Relaxed surfaces of BaCa3Pb2O8 (Pm)

Miller indices refer to the conventional cell with roughly a = 6.0 Å, b = 3.5 Å, c = 10.0 Å, beta = 90.6°. A slab's termination, or an adsorbate's site, needn't be the most stable one. Unless it was free, the lattice is the bulk crystal's, which may come from another functional.

A (110) slab (4 Ba, 12 Ca, 32 O and 8 Pb atoms), relaxed in r2SCAN with the first 20 atoms held:
56
Lattice="6.8996 0 0 -0.0562 10.1133 0 0 0 27.791" pbc="T T F"
Ba 5.123 10.073 11.865
O 2.041 6.184 12.064
O 6.021 2.82 12.358
O 6.192 7.626 12.471
O 3.106 1.436 12.66
Ca 0.087 5.11 12.919
Pb 3.914 3.327 13.129
Ca 0.841 1.56 13.34
O 4.647 5.257 13.556
O 1.865 3.83 13.935
O 1.702 8.492 13.856
O 6.061 0.123 14.351
Ca 2.663 6.325 14.401
Pb 6.54 8.162 14.652
Ba 3.414 10.063 14.843
O 0.332 6.175 15.042
O 4.313 2.81 15.336
O 4.483 7.617 15.449
O 1.397 1.426 15.638
Ca 5.278 5.101 15.897
O 5.14 8.586 8.211
O 2.384 0.017 8.442
Ba 6.794 0.34 8.369
Ca 5.992 6.657 8.703
Pb 3.125 8.291 8.866
O 3.746 6.256 9.124
O 1.077 7.467 9.424
O 0.848 2.955 9.517
O 4.874 1.528 9.67
Ca 1.891 5.09 9.996
Ca 2.56 1.544 10.234
Pb 5.754 3.285 10.289
O 6.332 5.302 10.533
O 3.665 3.894 10.967
O 3.38 8.507 11.015
O 0.814 0.104 11.236
Ca 4.344 6.338 11.494
Pb 1.303 8.186 11.652
Pb 2.218 3.298 16.139
Ca 6.093 1.512 16.305
O 2.948 5.235 16.541
O 0.102 3.812 16.788
O -0.033 8.652 16.835
Ca 0.976 6.436 17.442
O 4.319 0.132 17.464
Pb 4.753 8.149 17.516
O 5.558 6.281 17.949
Ba 1.607 10.049 18.169
O 2.503 2.65 18.272
O 2.852 7.66 18.337
O 6.612 1.52 18.681
Pb 0.292 3.543 18.933
Ca 3.623 5.282 18.87
Ca 4.414 1.826 19.113
O 1.382 5.198 19.365
O 5.174 3.795 19.577

A (110) slab (4 Ba, 12 Ca, 32 O and 8 Pb atoms), relaxed in r2SCAN with the first 21 atoms held:
56
Lattice="6.8996 0 0 -0.0562 10.1133 0 0 0 27.5209" pbc="T T F"
O 3.106 1.436 11.673
Ca 0.087 5.11 11.932
Pb 3.914 3.327 12.142
Ca 0.841 1.56 12.353
O 4.647 5.257 12.569
O 1.865 3.83 12.948
O 1.702 8.492 12.869
O 6.061 0.123 13.364
Ca 2.663 6.325 13.414
Pb 6.54 8.162 13.665
Ba 3.414 10.063 13.856
O 0.332 6.175 14.055
O 4.313 2.81 14.349
O 4.483 7.617 14.462
O 1.397 1.426 14.651
Ca 5.278 5.101 14.91
Pb 2.205 3.317 15.12
Ca 6.032 1.55 15.331
O 2.939 5.247 15.547
O -0.006 8.483 15.847
O 0.156 3.821 15.926
Ba 6.887 0.004 7.782
O 0.706 2.524 8.336
O 3.32 7.213 8.628
O 4.776 1.339 8.683
O 0.407 7.901 8.749
Ca 1.411 5.86 8.823
Pb 5.791 3.109 9.319
Ca 2.571 1.894 9.436
O 6.36 5.083 9.625
O 3.384 8.295 9.617
O 3.71 3.855 9.919
O 0.839 0.254 10.291
Ca 4.432 6.244 10.343
Pb 1.258 8.262 10.69
Ba 5.039 9.915 10.822
O 1.964 6.227 11.026
O 6.015 2.739 11.454
O 6.138 7.62 11.548
Ca 0.977 6.397 16.336
O 4.319 0.136 16.374
Pb 4.857 8.185 16.674
O 5.536 6.123 16.975
Ba 1.577 10.038 17.295
O 2.55 2.849 17.369
O 2.899 7.547 17.588
O 6.537 1.528 17.682
Ca 3.501 5.067 17.797
Pb 0.374 3.421 17.997
Ca 4.368 1.637 18.371
O 1.243 5.278 18.48
O 5.515 8.268 18.805
O 5.324 3.988 18.882
Ca 6.198 6.141 19.152
O 3.125 0.128 19.364
Pb 3.516 8.254 19.764

A (11-1) slab (4 Ba, 12 Ca, 32 O and 8 Pb atoms), relaxed in r2SCAN with the first 26 atoms held:
56
Lattice="6.8996 0 0 -1.765 10.5336 0 0 0 26.1887" pbc="T T F"
Ca 0.087 6.04 10.834
O 1.702 9.549 10.778
O 6.021 3.684 10.944
Ba 5.179 0.801 11.28
O 4.647 6.361 11.405
Pb 3.914 4.389 11.541
O 3.106 2.442 11.625
Pb -0.36 9.456 11.634
Ca 2.663 7.624 11.912
Ca 0.841 2.753 12.243
O 1.865 5.099 12.171
O 0.332 7.661 12.57
O 4.483 9.159 12.553
O 6.061 1.661 13.619
O -0.006 10.382 13.637
Ca 5.278 6.873 13.694
O 4.313 4.517 13.803
Ba 3.47 1.634 14.14
O 2.939 7.194 14.264
Pb 2.205 5.222 14.4
O 1.397 3.275 14.484
Pb 4.831 10.289 14.493
Ca 0.954 8.457 14.772
O 0.156 5.932 15.03
Ca 6.032 3.586 15.102
O 2.774 9.992 15.412
O 0.619 10.328 7.912
O 3.382 8.52 8.033
Ba 4.994 10.442 7.975
Ca 1.723 4.956 8.244
O 0.879 2.887 8.31
O -0.522 5.475 8.525
O 4.883 1.632 8.735
Pb 5.753 3.493 8.816
Pb 1.411 8.665 8.834
Ca 4.47 6.827 9.1
O 3.692 4.377 9.204
Ca 2.553 1.672 9.278
O 1.981 6.739 9.663
O -0.668 8.25 9.705
O 0.83 0.747 10.667
O -1.356 8.524 15.44
O 0.012 0.877 16.371
O 4.344 2.598 16.619
O 2.545 5.331 16.728
Ca 3.552 7.819 16.704
Pb 0.376 6.138 17.145
O 1.203 8.009 17.083
Pb 4.795 0.535 17.292
Ba 1.665 2.545 17.256
O -0.308 4.188 17.409
Ca -0.65 9.4 17.605
Ca 4.439 4.658 17.78
O 5.302 6.717 17.769
O 2.783 0.409 17.91
O 4.044 9.533 18.213

A (011) slab (4 Ba, 12 Ca, 32 O and 8 Pb atoms), relaxed in r2SCAN with the first 20 atoms held:
56
Lattice="5.9845 0 0 -0.0649 10.6802 0 0 0 28.5085" pbc="T T F"
O 4.12 3.642 12.022
Ca 2.07 4.851 12.433
O 1.924 10.261 12.456
Ca 5.04 6.006 12.825
O 4.565 0.819 12.877
O 1.154 7.232 13.241
Pb 5.497 2.611 13.485
O 3.933 8.057 13.521
Ba 5.906 9.547 14.027
O 0.358 4.44 14.106
O 3.338 5.314 14.403
Ca 2.94 0.387 14.543
O 0.957 1.577 14.947
Pb 2.54 7.194 15.041
O 4.12 2.538 15.273
Ca 2.07 3.747 15.684
O 1.924 9.157 15.707
Ca 5.04 4.902 16.076
O 4.501 10.395 16.128
O 1.154 6.128 16.492
O 3.364 7.492 7.974
Ca 3.05 2.7 8.221
O 2.101 0.486 8.623
Pb 2.647 9.237 8.672
O 1.297 3.69 8.915
O 4.162 4.738 8.855
Ca 2.188 5.781 9.261
Ca 5.018 7.03 9.636
O 4.481 1.91 9.694
O 1.123 8.294 9.874
Pb 5.547 3.722 10.167
O 3.986 9.17 10.358
Ba 0.072 0.121 10.475
O 0.357 5.59 10.894
O 3.337 6.453 11.171
Ca 3 1.601 11.419
O 0.951 2.632 11.768
Pb 2.534 8.302 11.859
Pb 5.504 1.509 16.655
O 3.947 6.977 16.686
O 0.411 3.295 17.329
Ba 5.896 8.313 17.433
O 3.458 4.171 17.663
Ca 2.853 9.891 17.812
O 1.025 0.512 18.11
Pb 2.742 6.116 18.352
O 4.069 1.323 18.593
Ca 2.138 2.725 18.858
O 1.981 8.041 18.955
Ca 5.357 4.11 19.219
O 4.595 6.196 19.522
O 1.443 4.997 19.679
Pb 5.664 0.578 19.816
O 5.07 9.334 19.956
O 0.392 2.344 20.467
Ba 0.41 7.163 20.786

A (001) slab (2 Ba, 6 Ca, 16 O and 4 Pb atoms), relaxed in r2SCAN with the first 14 atoms held:
28
Lattice="3.4336 0 0 0 5.9845 0 0 0 34.7189" pbc="T T F"
O 1.717 3.403 12.647
Ca 0 5.105 12.795
O 0 1.219 14.09
Pb 1.717 2.605 14.632
O 0 3.998 14.961
Ba 0 5.971 16.535
O 1.717 1.989 16.706
O 1.717 4.565 18.013
Ca 0 2.94 18.14
O 0 0.957 19.397
Pb 1.717 5.497 19.906
O 0 4.12 20.412
Ca 0 2.07 21.689
O 1.717 0.358 21.837
O 1.717 4.43 7.983
Ca 0 3.148 8.329
O 0 1.081 9.331
Pb 1.717 5.61 9.734
O 0 4.236 10.378
Ca 0 2.119 11.619
O 1.717 0.428 11.708
O 1.717 3.337 22.775
Ca 0 5.054 22.91
O 0 1.14 24.219
Pb 1.717 2.545 24.746
O 0 3.985 25.093
Ba 0 5.97 26.641
O 1.717 1.687 26.679

A (010) slab (6 Ba, 18 Ca, 48 O and 12 Pb atoms), relaxed in r2SCAN with the first 44 atoms held:
84
Lattice="5.9845 0 0 -0.1297 20.2265 0 0 0 26.1007" pbc="T T F"
Ca 2.94 1.574 11.334
O 0.957 2.831 11.334
O 4.12 3.846 11.334
Ca 2.07 5.123 11.334
Ca 5.04 6.343 11.334
O 1.154 7.638 11.334
O 3.933 8.508 11.334
Ba 5.906 10.082 11.334
Ca 2.875 11.687 11.334
O 0.892 12.944 11.334
O 4.055 13.96 11.334
Ca 2.005 15.236 11.334
Ca 4.975 16.456 11.334
O 1.089 17.751 11.334
O 3.868 18.622 11.334
Ba 5.841 20.196 11.334
O 1.989 0.14 13.05
O 4.565 1.448 13.05
Pb 5.497 3.34 13.05
O 0.358 5.272 13.05
O 3.338 6.195 13.05
Pb 2.54 8.18 13.05
O 1.924 10.253 13.05
O 4.501 11.561 13.05
Pb 5.432 13.454 13.05
O 0.294 15.385 13.05
O 3.273 16.308 13.05
Pb 2.476 18.293 13.05
Ca 2.94 1.574 14.767
O 0.957 2.831 14.767
O 4.12 3.846 14.767
Ca 2.07 5.123 14.767
Ca 5.04 6.343 14.767
O 1.154 7.638 14.767
O 3.933 8.508 14.767
Ba 5.906 10.082 14.767
Ca 2.875 11.687 14.767
O 0.892 12.944 14.767
O 4.055 13.96 14.767
Ca 2.005 15.236 14.767
Ca 4.975 16.456 14.767
O 1.089 17.751 14.767
O 3.868 18.622 14.767
Ba 5.841 20.196 14.767
Ba 0.11 19.963 7.657
O 4.055 14.066 7.919
O 1.154 17.552 7.903
Ca 2.961 11.951 8.04
Ca 2.062 15.2 8.158
Ca 5.074 16.511 8.166
O 4.248 18.603 8.241
O 1.184 13.101 8.269
O 4.83 1.584 9.317
O 1.964 10.014 9.322
Pb 5.463 13.427 9.533
Pb 2.532 18.303 9.537
O 1.893 0.082 9.616
O 3.309 6.276 9.633
O 0.346 5.221 9.69
Pb 2.554 8.125 9.742
O 4.438 11.559 9.661
O 0.295 15.405 9.712
O 3.302 16.29 9.687
Pb 5.546 3.397 9.758
Pb 5.482 13.51 16.343
O 4.503 1.446 16.44
O 0.36 5.292 16.389
O 3.366 6.177 16.414
O 0.281 15.334 16.411
Pb 2.489 18.239 16.359
O 1.828 10.196 16.485
O 3.244 16.389 16.467
Pb 5.528 3.314 16.568
Pb 2.597 8.189 16.563
O 4.765 11.697 16.783
O 1.899 20.127 16.778
O 1.249 2.988 17.831
Ca 2.127 5.087 17.942
Ca 5.139 6.398 17.934
O 4.313 8.49 17.859
Ca 3.026 1.838 18.061
O 4.12 3.953 18.182
O 1.219 7.439 18.198
Ba 0.175 9.85 18.444
